Relaxed structures from a DFT study of rutile TiO2 with 2 Al for Ti and 1 O vacancy in 8 formula units; lowest arrangement found, (001) film at +2% biaxial strain

They can include metastable forms, forms that only their symmetry keeps from distorting, and reference structures, such as a clean host or a free molecule. Many lattices were held, and may come from another functional. Learned potentials proposed many of the starting structures, and made any amorphous part.

A crystal, started in the rutile structure (Al2Ti6O15), relaxed in PBEsol while clamped as a (001) film:
{"group": "Cm", "cell": {"a": 13.357, "b": 6.451, "c": 6.67, "beta": 119.29}, "sites": [["Al", "2a", 0.3747, 0.5, 0.3656], ["Al", "2a", 0.4021, 0, 0.9191], ["O", "2a", 0.0014, 0.5, 0.8032], ["O", "2a", 0.0034, 0, 0.3072], ["O", "2a", 0.0147, 0.5, 0.211], ["O", "2a", 0.2591, 0.5, 0.0549], ["O", "2a", 0.2592, 0.5, 0.4471], ["O", "2a", 0.2618, 0, 0.9057], ["O", "2a", 0.4962, 0.5, 0.6857], ["O", "4b", 0.1322, 0.3004, 0.6287], ["O", "4b", 0.1373, 0.1903, 0.1256], ["O", "4b", 0.3764, 0.1944, 0.3662], ["O", "4b", 0.3852, 0.2992, 0.8803], ["Ti", "2a", 0.0017, 0.5, 0.5283], ["Ti", "2a", 0.0052, 0, 0.0207], ["Ti", "2a", 0.1085, 0, 0.6242], ["Ti", "2a", 0.1386, 0.5, 0.161], ["Ti", "2a", 0.2577, 0.5, 0.7738], ["Ti", "2a", 0.2592, 0, 0.1799]]}

A crystal, started in the rutile structure (Al2Ti6O15), relaxed in r2SCAN+rVV10 while clamped as a (001) film:
{"group": "Cm", "cell": {"a": 13.358, "b": 6.442, "c": 6.638, "beta": 119.08}, "sites": [["Al", "2a", 0.3747, 0.5, 0.3663], ["Al", "2a", 0.402, 0, 0.9184], ["O", "2a", 0.002, 0.5, 0.8045], ["O", "2a", 0.0021, 0, 0.3061], ["O", "2a", 0.0136, 0.5, 0.21], ["O", "2a", 0.2595, 0.5, 0.4477], ["O", "2a", 0.2595, 0.5, 0.0559], ["O", "2a", 0.2623, 0, 0.9067], ["O", "2a", 0.4965, 0.5, 0.6856], ["O", "4b", 0.1323, 0.2999, 0.6278], ["O", "4b", 0.1371, 0.1903, 0.1267], ["O", "4b", 0.3763, 0.195, 0.3678], ["O", "4b", 0.3849, 0.2982, 0.8791], ["Ti", "2a", 0.0019, 0.5, 0.5272], ["Ti", "2a", 0.005, 0, 0.0198], ["Ti", "2a", 0.1089, 0, 0.6234], ["Ti", "2a", 0.1385, 0.5, 0.1602], ["Ti", "2a", 0.2583, 0.5, 0.7722], ["Ti", "2a", 0.2596, 0, 0.1819]]}

A crystal, started in the rutile structure (Al2Ti6O15), relaxed in LDA while clamped as a (001) film:
{"group": "Cm", "cell": {"a": 13.252, "b": 6.401, "c": 6.593, "beta": 119.22}, "sites": [["Al", "2a", 0.3745, 0.5, 0.3663], ["Al", "2a", 0.4021, 0, 0.9185], ["O", "2a", 0.0027, 0, 0.3065], ["O", "2a", 0.0033, 0.5, 0.8059], ["O", "2a", 0.0145, 0.5, 0.2129], ["O", "2a", 0.2587, 0.5, 0.0546], ["O", "2a", 0.259, 0.5, 0.4491], ["O", "2a", 0.2617, 0, 0.9058], ["O", "2a", 0.4959, 0.5, 0.6876], ["O", "4b", 0.1322, 0.2997, 0.6281], ["O", "4b", 0.1372, 0.1906, 0.1264], ["O", "4b", 0.3764, 0.195, 0.3673], ["O", "4b", 0.3849, 0.2983, 0.8794], ["Ti", "2a", 0.0024, 0.5, 0.526], ["Ti", "2a", 0.0055, 0, 0.0194], ["Ti", "2a", 0.1086, 0, 0.6243], ["Ti", "2a", 0.1382, 0.5, 0.1579], ["Ti", "2a", 0.2581, 0.5, 0.7702], ["Ti", "2a", 0.2594, 0, 0.1814]]}
